Relaxed structures: amorphous SiO2/HfO2 with an oxide layer of 50% Pa and 50% Ta

Each slab has the added oxide between SiO2 below and HfO2 above. Learned potentials melted, quenched and relaxed it. DFT then relaxed only its middle, for up to 12 steps.

A slab (Hf24O116Pa4Si24Ta4), relaxed in r2SCAN:
172
Lattice="10.5 0 0 0 10.5 0 0 0 29" pbc="T T F"
O 6.755 5.609 5.039
O 3.919 6.022 5.029
O 9.316 6.219 5.046
O 10.026 8.776 5.045
O 8.464 3.611 5.213
O 1.366 6.71 5.211
O 8.96 0.891 5.428
Si 8.218 5.173 5.612
Si 10.4 7.28 5.613
O 2.693 2.35 5.726
Si 5.292 5.45 5.712
O 5.055 3.831 5.78
O 0.951 0.298 5.893
Si 9.948 10.167 5.895
Si 8.991 2.382 6.132
Si 2.692 6.386 6.063
O 4.995 1.237 6.42
Si 4.161 2.634 6.397
O 0.071 2.704 6.404
Si 1.38 1.749 6.491
O 3.12 7.67 6.957
O 5.299 9.043 7.031
O 5.401 6.365 7.079
O 2.547 5.173 7.156
O 8.339 5.241 7.231
O 10.437 7.407 7.244
O 9.418 9.768 7.394
Si 5.199 0.071 7.546
O 8.08 2.36 7.486
Si 4.609 7.704 7.614
O 3.86 3.095 7.919
O 1.715 1.569 8.054
Si 9.597 8.398 8.243
O 6.625 0.3 8.254
O 3.906 0.121 8.524
Si 3.162 4.442 8.484
O 8.208 7.57 8.513
Si 7.306 1.68 8.727
Si 8.342 5.941 8.672
O 6.186 2.797 9.011
Si 2.858 1.215 9.242
O 4.42 7.669 9.193
O 1.809 4.366 9.39
O 4.446 4.798 9.376
O 9.893 5.698 9.395
O 10.318 8.767 9.633
O 7.278 5.409 9.764
O 1.843 6.922 9.819
Si 5.008 3.343 9.933
O 7.97 1.28 10.136
Si 0.895 5.565 10.064
O 3.786 2.291 10.151
Si 3.297 7.426 10.338
O 1.939 0.715 10.47
O 3.399 8.76 11.245
Si 9.902 9.021 11.173
O 8.289 9.254 11.192
O 5.54 0.292 11.277
O 10.363 2.266 11.288
O 5.732 3.805 11.335
Si 7.091 4.826 11.285
O 3.877 6.224 11.26
O 8.409 3.999 11.623
Ta 7.375 0.301 11.73
Si 0.968 1.134 11.715
O 0.91 5.273 11.661
O 0.088 10.27 11.889
O 10.221 7.76 12.115
Si 9.262 2.838 12.352
O 6.615 5.869 12.399
Ta 4.692 9.466 12.49
O 8.174 1.642 12.76
Pa 4.512 5.576 13.04
O 1.618 1.588 13.104
Si 1.252 5.47 13.254
O 6.565 9.717 13.271
O 4.875 7.755 13.408
O 2.491 6.555 13.507
O 9.98 3.326 13.672
Si 10.162 7.651 13.741
O 3.583 10.125 13.719
O 1.925 4.165 13.899
O 10.438 6.081 14.001
O 8.88 8.387 14.377
O 0.829 8.478 14.543
Ta 0.985 2.589 14.759
O 4.85 5.07 14.901
O 10.493 0.792 14.955
Hf 6.851 8.534 15.142
Pa 3.043 8.382 15.18
O 4.95 8.758 15.82
O 2.452 2.647 16.03
O 7.265 3.398 16.076
O 7.346 6.884 16.076
Pa 10.087 9.767 16.098
O 10.347 3.039 16.231
O 7.742 9.911 16.206
O 1.971 9.841 16.416
Hf 5.619 4.235 16.574
O 2.71 6.942 16.574
Hf 8.702 2.906 17.323
O 9.464 0.788 17.624
O 4.898 2.742 17.585
O 9.261 8.502 17.775
O 9.085 4.909 17.856
O 3.859 5.056 17.953
Hf 7.898 6.601 17.988
O 6.412 5.223 18.086
O 1.347 1.315 18.245
Pa 2.698 3.027 18.159
O 7.106 1.486 18.268
O 1.38 5.013 18.26
O 1.245 8.18 18.278
O 6.697 8.34 18.289
Hf 2.407 10.012 18.409
Hf 7.761 10.113 18.38
Ta 2.557 6.616 18.529
O 3.736 8.491 18.539
O 3.83 0.788 18.811
O 9.3 2.955 19.346
Hf 5.496 1.677 19.513
Hf 10.326 4.819 19.573
Hf 10.415 1.326 19.677
Hf 5.18 4.891 19.722
O 9.211 6.642 19.686
Hf 5.324 8.242 19.727
Hf 10.325 8.308 19.701
O 3.917 3.219 19.904
O 3.905 6.55 19.946
O 9.156 10.09 19.892
O 6.246 10.178 20.027
O 1.162 3.13 20.116
O 1.26 10.06 20.127
O 6.477 3.322 20.188
O 1.252 6.628 20.153
O 6.464 6.607 20.18
O 0.045 1.408 21.795
O 5.295 1.403 21.797
O 0.048 4.909 21.796
O 5.299 4.904 21.798
O 0.052 8.401 21.798
O 5.301 8.409 21.8
O 2.57 1.403 21.991
O 7.819 1.404 21.994
O 2.574 4.904 21.993
O 7.823 4.905 21.992
O 2.579 8.403 21.991
O 7.826 8.402 21.993
Hf 1.456 3.154 22.278
Hf 6.705 3.155 22.281
Hf 1.458 6.654 22.282
Hf 6.709 6.653 22.282
Hf 1.458 10.152 22.278
Hf 6.706 10.152 22.282
Hf 4.041 1.402 23.38
Hf 9.29 1.404 23.379
Hf 4.041 4.901 23.381
Hf 9.293 4.904 23.381
Hf 4.044 8.402 23.383
Hf 9.295 8.403 23.382
O 0.083 3.156 23.747
O 5.332 3.153 23.75
O 0.085 10.156 23.746
O 2.892 3.151 23.807
O 8.142 3.155 23.808
O 0.086 6.653 23.753
O 2.895 6.654 23.811
O 5.336 6.651 23.751
O 8.146 6.653 23.81
O 2.894 10.152 23.807
O 5.336 10.154 23.755
O 8.145 10.152 23.808

A slab (Hf24O116Pa4Si24Ta4), relaxed in r2SCAN:
172
Lattice="10.5 0 0 0 10.5 0 0 0 30" pbc="T T F"
O 10.09 9.16 5.289
O 9.346 1.275 5.373
O 10.116 6.56 5.359
O 9.196 4.045 5.505
O 2.081 8.043 5.599
Si 0.441 7.893 5.87
O 7.469 5.895 6.039
Si 9.2 10.285 6.065
Si 9.087 5.543 6.15
O 4.703 9.292 6.189
O 7.614 9.796 6.161
Si 9.341 2.633 6.294
O 4.55 5.86 6.346
O 5.853 1.203 6.355
Si 3.198 8.731 6.671
Si 6.062 10.117 6.701
O 5.995 3.833 6.816
Si 6.083 5.442 6.812
O 0.166 2.857 7.196
Si 6.465 2.39 7.298
O 8.076 2.392 7.274
O 2.293 9.936 7.265
Si 3.392 6.002 7.547
O 0.282 7.858 7.512
O 10.027 10.475 7.47
O 1.754 5.787 7.614
O 9.614 5.577 7.727
O 3.493 7.612 7.824
Si 1.002 10.329 8.165
O 6.267 6.156 8.255
Si 0.398 6.431 8.322
O 6.15 9.936 8.317
O 3.85 4.76 8.517
O 1.461 1.271 8.746
Si 0.568 2.601 8.738
O 6.029 2.026 8.816
O 1.629 3.621 9.356
Si 6.361 0.578 9.493
O 9.683 2.494 9.521
O 0.859 9.436 9.508
Si 6.731 6.091 9.802
Si 2.986 4.316 9.874
O 0.323 6.631 9.898
O 7.399 7.553 10.019
O 7.893 0.63 10.08
O 7.825 4.955 10.202
Si 9.092 1.552 10.675
O 5.397 0.29 10.753
O 4.087 3.602 10.843
O 5.444 5.867 10.804
O 2.259 5.365 10.904
Si 0.274 9.659 10.981
Si 0.667 5.686 11.192
O 9.404 8.856 11.173
O 10.318 0.688 11.278
O 9.993 4.625 11.355
Si 7.977 8.177 11.38
Si 8.27 4.198 11.621
Si 5.161 4.511 11.698
O 8.648 2.578 11.838
O 6.569 3.839 12.002
O 1.449 9.241 12.005
O 6.798 9.016 12.072
Si 5.581 10.075 12.206
O 8.348 6.96 12.381
O 4.134 9.359 12.549
O 0.838 6.472 12.65
Si 2.609 9.739 12.996
O 4.362 4.846 13.13
O 2.501 0.835 13.248
O 8.478 4.612 13.282
O 5.971 0.533 13.415
O 0.921 3.796 13.869
O 6.243 6.329 13.99
Ta 8.099 6.368 14.135
O 8.569 1.31 14.336
Si 4.819 5.723 14.434
O 2.373 8.978 14.435
Pa 9.554 2.985 14.503
O 4.655 2.432 14.608
Pa 1.446 6.074 14.577
O 3.7 6.893 14.645
Pa 2.718 2.392 14.662
O 8.37 8.137 14.839
Hf 6.574 1.466 15.048
O 9.843 5.762 15.036
O 7.5 3.275 15.443
O 2.729 4.567 15.376
O 5.732 8.581 15.532
O 0.831 1.823 15.676
Ta 3.907 8.784 15.678
O 5.037 5.078 15.922
O 3.888 0.155 16.132
O 7.741 5.755 16.146
O 7.25 10.49 16.267
Ta 7.573 8.691 16.48
O 1.178 6.035 16.682
O 9.977 3.74 16.801
O 5.815 2.256 16.947
Hf 6.486 4.2 17.009
O 2.94 2.695 17.073
Ta 9.476 5.659 17.112
O 9.351 7.617 17.194
O 3.3 8.038 17.237
Hf 3.055 4.835 17.411
Hf 0.833 2.476 17.68
O 6.454 7.613 17.681
Hf 4.288 1.321 17.844
O 4.858 4.561 18.419
O 7.963 4.754 18.368
O 8.187 9.344 18.419
O 1.531 4.078 18.622
O 1.165 9.348 18.741
O 4.611 9.819 18.839
O 10.079 5.986 18.965
O 2.907 6.113 19.029
O 0.028 1.481 19.113
Hf 9.965 8.186 19.231
Hf 2.865 8.188 19.255
O 2.748 1.185 19.395
O 5.255 1.865 19.526
Pa 6.504 8.555 19.484
O 4.755 7.347 20.126
O 8.216 7.266 20.167
O 1.19 7.357 20.243
Hf 1.038 0.245 20.279
Hf 4.575 5.35 20.323
Hf 8.273 5.294 20.338
Hf 1.189 5.358 20.299
Hf 4.451 0.499 20.573
O 6.413 4.667 20.843
O 10.005 9.507 20.799
O 2.841 9.576 20.909
O 2.912 4.437 20.979
O 9.948 4.412 20.95
O 6.192 9.886 20.992
O 1.116 0.4 22.596
O 4.627 0.395 22.6
O 8.127 0.399 22.598
O 1.111 5.648 22.593
O 4.626 5.644 22.595
O 8.115 5.65 22.596
O 1.116 3.124 22.787
O 4.619 3.119 22.784
O 8.117 3.123 22.789
O 1.121 8.374 22.782
O 4.624 8.371 22.788
O 8.122 8.373 22.793
Hf 2.868 4.238 23.074
Hf 6.368 4.242 23.079
Hf 9.865 4.242 23.077
Hf 2.872 9.49 23.079
Hf 6.375 9.49 23.082
Hf 9.872 9.494 23.08
Hf 1.117 1.657 24.178
Hf 4.62 1.657 24.179
Hf 8.119 1.657 24.179
Hf 1.118 6.908 24.173
Hf 4.621 6.904 24.176
Hf 8.121 6.904 24.18
O 2.869 0.365 24.547
O 2.869 5.615 24.538
O 9.866 5.616 24.549
O 6.376 0.366 24.551
O 9.872 0.366 24.553
O 2.868 2.806 24.604
O 6.365 2.808 24.608
O 9.867 2.808 24.606
O 6.37 5.615 24.552
O 2.869 8.055 24.605
O 6.369 8.056 24.61
O 9.875 8.057 24.606

A slab (Hf24O116Pa4Si24Ta4), relaxed in r2SCAN:
172
Lattice="10.5 0 0 0 10.5 0 0 0 30" pbc="T T F"
O 8.869 8.301 5.418
O 10.175 5.834 5.539
O 0.759 0.532 5.676
O 0.396 3.266 5.721
O 6.502 7.397 5.665
O 6.655 10.052 5.668
O 6.299 2.237 5.804
O 8.28 4 5.819
O 0.887 8.255 5.98
Si 10.03 7.358 6.106
Si 7.415 8.677 6.062
Si 9.808 4.388 6.214
O 5.803 4.938 6.217
Si 6.811 3.659 6.411
Si 0.844 1.93 6.526
Si 6.358 0.833 6.649
Si 0.954 9.727 6.661
Si 6.037 6.415 6.86
O 2.39 1.992 7.089
O 2.43 9.941 7.329
O 4.859 0.7 7.365
O 7.738 0.859 7.548
O 4.779 7.23 7.502
O 10.222 1.77 7.726
O 9.678 7.114 7.669
O 7.6 8.695 7.705
O 10.159 9.803 7.683
Si 3.263 0.778 7.8
O 9.866 4.404 7.829
O 6.827 3.411 8.008
O 7.197 6.24 8.019
Si 9.21 0.554 8.195
Si 8.287 7.394 8.437
O 2.878 5.903 8.57
O 4.265 3.652 8.826
Si 3.914 7.117 8.845
O 1.633 3.727 9.102
Si 5.835 3.227 9.292
Si 0.054 4.057 9.263
O 2.997 8.37 9.26
O 3.261 1.032 9.391
Si 3 4.509 9.391
O 6.105 1.647 9.684
O 8.685 0.545 9.761
O 8.581 7.437 10.008
O 10.386 5.43 10.065
O 4.858 6.799 10.124
O 10.041 2.902 10.31
O 0.602 7.881 10.461
Si 7.304 0.984 10.578
O 6.312 4.047 10.625
Si 2.093 8.441 10.607
Si 9.935 6.812 10.676
Si 2.76 0.843 10.903
O 1.885 9.989 10.916
O 3.211 4.956 10.963
O 1.809 2.057 11.447
Si 4 6.335 11.433
O 6.767 10.163 11.386
Si 0.222 2.402 11.72
O 2.888 7.535 11.722
O 7.533 2.057 11.778
O 3.888 0.784 12.062
Si 6.809 3.5 12.124
O 9.63 6.505 12.226
O 10.175 1.044 12.404
O 4.915 6.065 12.683
O 0.123 3.56 12.841
O 7.977 4.309 12.894
O 5.533 3.43 13.108
O 7.593 7.967 13.144
Ta 6.9 9.692 13.236
Si 9.026 7.295 13.502
O 1.795 9.896 13.579
O 10.155 8.415 13.808
Pa 3.049 1.167 14.035
O 2.976 3.216 14.024
Hf 4.274 4.737 14.03
Hf 10.3 10.458 14.036
O 8.256 0.012 14.125
Ta 9.475 4.399 14.145
O 2.966 6.384 14.425
O 5.476 9.614 14.365
O 8.845 6.195 14.641
Pa 1.926 8.033 14.944
O 1.018 1.317 15.231
O 0.588 5.028 15.157
O 4.599 1.381 15.387
O 9.058 3.294 15.496
O 5.293 4.724 15.775
O 3.133 9.689 15.79
O 0.451 9.542 15.942
O 4.708 7.498 16.572
Si 0.634 0.507 16.666
O 7.005 2.438 16.674
Hf 5.183 2.728 16.747
O 1.562 7.096 16.706
Pa 4.974 9.675 16.771
O 2.898 4.476 16.933
Ta 1.25 5.19 16.902
O 9.62 0.924 17.015
Ta 5.192 5.882 17.413
Hf 8.777 2.634 17.505
O 6.844 9.327 17.603
O 0.099 3.801 17.769
O 4.808 1.109 17.946
O 1.528 0.784 17.955
O 6.899 6.157 17.98
O 5.112 4.052 18.268
O 0.851 5.889 18.813
O 4.238 9.296 18.901
O 7.835 1.146 18.981
O 7.977 3.849 19.111
O 4.184 6.22 19.059
O 0.508 9.062 19.142
Pa 7.693 9.372 19.592
O 3.071 2.507 19.664
Hf 0.732 0.426 19.811
O 8.923 7.55 19.797
Hf 4.234 0.856 19.899
O 10.183 2.258 19.904
Hf 0.593 4.036 19.859
Hf 7.664 5.912 19.911
Hf 4.215 4.086 20.064
Hf 0.576 7.387 20.093
O 6.391 7.705 20.172
Hf 4.263 7.827 20.263
Hf 7.542 2.39 20.407
O 5.583 2.455 20.406
O 2.499 0.022 20.645
O 5.979 10.326 20.643
O 2.353 4.748 20.672
O 6.022 5.018 20.706
O 9.557 5.109 20.656
O 2.395 7.747 20.69
O 9.374 10.255 20.664
O 0.701 1.169 22.248
O 4.205 1.164 22.248
O 7.709 1.168 22.252
O 0.705 6.42 22.261
O 4.207 6.415 22.257
O 7.712 6.417 22.256
O 4.204 3.888 22.446
O 0.709 9.139 22.448
O 4.21 9.137 22.442
O 7.713 9.14 22.446
O 0.708 3.892 22.456
O 7.71 3.891 22.451
Hf 2.458 5.006 22.744
Hf 5.957 5.005 22.737
Hf 9.459 5.008 22.745
Hf 2.459 10.254 22.728
Hf 5.961 10.255 22.731
Hf 9.46 10.259 22.734
Hf 0.706 2.417 23.838
Hf 4.205 2.417 23.834
Hf 7.707 2.419 23.838
Hf 0.71 7.673 23.843
Hf 4.21 7.671 23.838
Hf 7.712 7.671 23.839
O 2.455 1.123 24.199
O 5.956 1.124 24.204
O 9.457 1.126 24.209
O 2.459 6.378 24.215
O 5.962 6.375 24.209
O 9.459 6.378 24.218
O 2.459 3.565 24.271
O 5.954 3.566 24.261
O 9.456 3.568 24.27
O 2.462 8.82 24.262
O 5.96 8.817 24.26
O 9.46 8.822 24.266

A slab (Hf24O116Pa4Si24Ta4), relaxed in r2SCAN:
172
Lattice="10.5 0 0 0 10.5 0 0 0 30" pbc="T T F"
O 4.819 0.511 5.393
O 5.513 8.206 5.544
O 2.461 5.691 5.556
O 10.147 10.12 5.633
O 2.208 0.648 5.721
O 3.628 3.132 5.747
O 5.112 5.533 5.733
O 7.657 6.452 5.698
O 1.726 8.403 5.659
O 7.354 10.024 5.66
O 10.402 6.494 5.926
Si 5.764 9.775 5.988
Si 3.611 1.467 6.069
Si 6.106 6.777 6.136
Si 1.202 9.896 6.139
Si 3.704 4.766 6.159
Si 1.471 6.856 6.194
Si 8.765 9.824 6.477
Si 8.962 6.721 6.668
O 8.879 8.307 7.073
O 5.441 9.821 7.595
O 8.666 0.412 7.667
O 3.866 1.414 7.669
O 6.324 6.992 7.742
O 1.096 9.805 7.743
O 8.414 3.063 7.815
O 3.632 4.993 7.78
O 1.766 6.825 7.803
O 8.94 5.704 7.948
Si 5.03 0.634 8.486
O 6.371 1.542 8.537
Si 7.987 1.631 8.464
Si 3.048 6.274 8.624
Si 8.961 4.293 8.744
O 4.09 7.516 8.823
O 0.04 3.918 9.105
Si 5.597 7.074 9.156
Si 0.877 10.165 9.303
O 0.876 1.285 9.378
O 5.679 5.536 9.697
O 9.977 9.421 9.675
O 8.857 1.794 9.851
Si 10.392 2.44 9.921
O 4.628 0.348 9.999
O 8.149 4.571 10.114
O 2.651 5.749 10.132
O 0.476 7.001 10.345
O 6.15 8.012 10.341
O 1.905 9.608 10.479
Si 6.694 4.872 10.74
Si 9.964 8.195 10.729
O 8.556 7.499 10.809
O 6.124 3.497 11.283
Si 1.597 6.265 11.264
O 0.136 2.775 11.459
Si 7.148 7.55 11.545
Si 4.538 0.562 11.594
O 3.166 1.416 11.886
O 6.834 5.967 11.969
Si 1.651 9.024 12.011
O 0.025 8.814 12.136
O 2.299 7.51 12.178
O 5.876 1.223 12.285
O 0.947 5.215 12.303
O 4.489 9.641 12.348
Si 6.6 2.638 12.578
O 7.157 8.446 12.835
O 8.179 2.643 12.86
Pa 10.11 3.703 13.234
O 2.006 10.037 13.216
Si 2.369 1.141 13.302
O 0.982 1.842 13.744
O 5.85 3.477 13.815
O 8.759 5.146 13.793
Hf 5.555 9.039 13.892
O 5.223 6.954 13.98
O 3.089 4.597 14.233
O 3.586 1.646 14.315
Hf 6.929 5.575 14.607
Ta 4.234 3.316 14.944
Pa 3.379 6.728 15.063
O 6.494 10.267 15.062
O 4.004 8.848 15.254
O 1.232 7.695 15.372
O 0.105 3.481 15.632
O 5.046 5.156 15.734
Pa 10.409 0.123 15.811
O 8.569 1.422 15.842
O 7.323 7.132 15.793
O 1.877 0.069 15.923
O 7.482 4.312 16.079
O 1.677 5.433 16.339
O 5.28 2.688 16.513
O 2.727 3.026 16.499
O 9.073 9.147 16.534
Si 1.345 3.888 16.612
Hf 6.657 0.554 16.812
O 3.14 7.439 17.043
Ta 0.984 7.159 17.155
Hf 3.21 9.56 17.168
O 4.734 0.399 17.337
Pa 9.015 2.954 17.366
O 9.639 6.718 17.413
Ta 8.02 7.77 17.448
O 10.422 1.164 17.562
Hf 5.945 4.485 17.561
O 1.129 8.961 17.856
Hf 3.818 2.188 18.143
O 0.636 3.716 18.081
O 3.989 4.861 18.135
O 7.051 9.481 18.085
O 6.394 6.485 18.153
O 7.603 1.665 18.272
O 2.483 0.682 18.514
O 7.723 4.248 18.563
O 1.697 6.325 18.815
O 5.491 2.953 19.055
O 3.823 9.095 19.135
O 2.769 3.246 19.543
O 8.172 7.687 19.489
Ta 2.946 5.271 19.627
Hf 1.01 10.088 19.628
O 9.331 2.83 19.834
O 9.552 10.065 19.806
Hf 0.776 3.023 20.141
Hf 6.598 6.583 20.131
Hf 7.686 9.806 20.137
Hf 7.305 2.91 20.158
O 4.295 6.524 20.236
O 1.7 8.54 20.747
O 6.812 1.031 20.785
O 1.164 1.208 20.825
Hf 3.741 8.434 20.838
O 6.629 4.732 20.866
O 1.353 4.779 20.851
O 6.105 8.428 20.861
O 2.701 2.983 22.473
O 7.954 2.984 22.491
O 2.697 6.482 22.472
O 7.949 6.487 22.49
O 2.703 9.996 22.474
O 7.958 9.993 22.491
O 0.172 2.984 22.677
O 5.428 2.986 22.683
O 0.169 6.483 22.673
O 5.423 6.488 22.676
O 0.175 9.985 22.678
O 5.429 9.989 22.682
Hf 1.289 1.236 22.959
Hf 6.543 1.237 22.976
Hf 1.285 4.734 22.956
Hf 6.539 4.736 22.973
Hf 1.284 8.234 22.955
Hf 6.538 8.237 22.973
Hf 3.948 2.985 24.063
Hf 9.206 2.981 24.073
Hf 3.947 6.485 24.061
Hf 9.203 6.482 24.072
Hf 3.951 9.989 24.061
Hf 9.208 9.984 24.073
O 2.658 1.24 24.434
O 2.654 4.737 24.43
O 7.908 4.735 24.447
O 2.655 8.238 24.424
O 7.909 8.236 24.447
O 5.098 1.236 24.495
O 7.912 1.236 24.452
O 10.355 1.233 24.494
O 5.094 4.738 24.491
O 10.351 4.733 24.491
O 5.094 8.236 24.492
O 10.351 8.23 24.489

A slab (Hf24O116Pa4Si24Ta4), relaxed in r2SCAN:
172
Lattice="10.5 0 0 0 10.5 0 0 0 30" pbc="T T F"
O 3.666 2.724 5.439
O 3.032 5.545 5.363
O 1.016 7.548 5.397
O 10.329 9.98 5.588
O 8.821 7.913 5.664
O 4.324 0.111 5.824
O 6.169 8.656 5.788
O 1.853 0.997 5.971
O 6.963 6.157 6.028
Si 2.386 6.914 6.045
O 3.54 8.05 6.025
O 9.912 2.078 6.084
Si 3.625 4.202 6.129
Si 10.304 8.427 6.066
Si 3.38 1.358 6.291
Si 7.364 7.682 6.331
Si 0.332 0.782 6.406
Si 4.714 9.126 6.369
O 7.902 3.769 6.516
O 5.187 4.408 6.496
O 10.488 4.592 6.808
Si 6.7 4.818 6.873
Si 9.413 3.357 6.951
O 2.556 3.998 7.352
O 1.871 6.428 7.528
O 10.494 8.426 7.696
Si 1.29 4.928 7.764
O 3.558 1.579 7.898
O 7.48 7.823 7.931
O 0.295 0.471 8.01
O 4.841 9.188 7.97
O 9.469 2.91 8.512
O 6.757 5.049 8.485
Si 10.331 9.633 8.785
O 4.723 3.605 9.112
Si 4.054 2.149 9.275
O 0.935 4.549 9.267
O 8.786 9.643 9.271
Si 7.611 8.534 9.373
Si 4.885 9.761 9.503
O 4.916 0.87 9.784
Si 10.218 3.618 9.819
Si 5.925 4.454 9.763
O 6.34 9.3 9.979
O 2.77 2.482 10.127
O 0.714 9.377 10.091
O 3.728 9.071 10.409
O 5.233 5.686 10.535
O 7.834 7.406 10.509
O 9.486 4.752 10.742
O 0.302 2.413 10.755
O 6.685 3.541 10.878
Si 1.819 2.265 11.363
O 10.282 7.408 11.581
Si 0.369 8.95 11.617
O 8.118 1.62 11.833
Si 9.781 5.869 11.916
Si 3.307 8.583 11.91
Si 4.844 6.136 12.028
O 3.478 6.972 12.013
O 2.314 0.933 12.122
Si 7.516 7.365 12.106
Si 6.804 2.533 12.17
O 10.04 10.207 12.284
O 5.413 1.715 12.444
O 1.78 8.823 12.36
O 2.065 3.444 12.453
O 5.979 7.17 12.515
O 8.33 6.063 12.612
Si 9.198 0.978 12.879
O 7.973 8.693 12.892
O 0.265 5.217 13.014
O 4.179 9.41 13.005
O 4.796 4.91 13.086
O 10.094 2.218 13.519
O 7.032 3.303 13.625
Pa 3.826 0.877 13.659
Ta 0.903 3.696 13.952
O 8.296 0.565 14.173
O 1.981 1.93 14.623
Ta 5.498 4.128 14.679
Ta 7.917 9.075 14.764
O 4.642 2.549 15.051
O 9.823 4.111 15.311
O 1.994 4.363 15.299
O 8.108 7.221 15.263
O 6.195 9.441 15.334
O 3.543 0.107 15.668
Pa 8.642 2.494 15.839
O 9.433 9.441 15.782
O 4.388 5.193 15.903
O 0.621 6.499 15.93
O 6.887 4.546 15.956
O 3.231 7.559 16.431
O 0.041 1.46 16.536
Pa 9.303 6.081 16.617
Hf 4.632 8.929 16.572
Pa 2.244 1.863 16.687
Hf 2.365 5.807 16.777
O 7.912 1.095 16.874
O 6.069 7.587 17.403
Hf 5.649 5.587 17.467
Hf 9.605 10.255 17.598
O 8.813 3.811 17.838
O 9.233 7.758 17.833
O 2.142 3.825 17.915
O 2.187 0.87 18.314
O 4.615 9.814 18.256
O 5.622 3.803 18.387
O 0.607 5.896 18.4
O 3.893 5.921 18.52
O 7.459 5.819 18.617
O 0.617 9.379 18.673
O 7.958 9.77 18.743
O 9.794 1.132 19.131
Hf 7.288 7.9 19.231
Hf 0.148 7.628 19.501
Ta 8.088 4.125 19.58
Hf 1.292 4.248 19.708
O 4.591 1.581 19.882
O 7.521 2.382 19.965
Hf 4.861 3.426 20.114
O 5.39 7.773 20.071
Hf 4.63 10.171 20.148
Hf 1.07 0.481 20.164
O 1.342 2.439 20.215
O 2.041 7.222 20.242
Hf 8.247 0.539 20.349
O 8.88 7.424 20.311
Hf 3.839 6.608 20.417
O 9.739 4.392 20.469
O 3.129 4.545 20.693
O 6.401 4.537 20.8
O 2.764 9.914 20.811
O 6.53 9.946 20.829
O 9.919 9.942 20.93
O 1.098 0.671 22.487
O 4.606 0.673 22.482
O 8.108 0.667 22.491
O 1.095 5.919 22.488
O 4.604 5.918 22.484
O 8.1 5.917 22.487
O 1.099 3.394 22.676
O 4.602 3.397 22.677
O 8.099 3.39 22.676
O 1.103 8.646 22.679
O 4.607 8.648 22.667
O 8.109 8.643 22.679
Hf 2.849 4.514 22.969
Hf 6.353 4.514 22.971
Hf 9.848 4.513 22.969
Hf 2.856 9.766 22.965
Hf 6.359 9.766 22.965
Hf 9.856 9.766 22.976
Hf 1.101 1.93 24.068
Hf 4.603 1.931 24.066
Hf 8.101 1.929 24.072
Hf 1.1 7.18 24.068
Hf 4.603 7.183 24.061
Hf 8.102 7.178 24.069
O 2.857 0.642 24.433
O 6.354 0.642 24.435
O 9.856 0.641 24.448
O 2.851 5.894 24.433
O 6.353 5.892 24.439
O 9.85 5.889 24.439
O 2.85 3.082 24.496
O 6.351 3.083 24.5
O 9.85 3.081 24.497
O 2.856 8.333 24.49
O 6.351 8.334 24.491
O 9.853 8.331 24.504
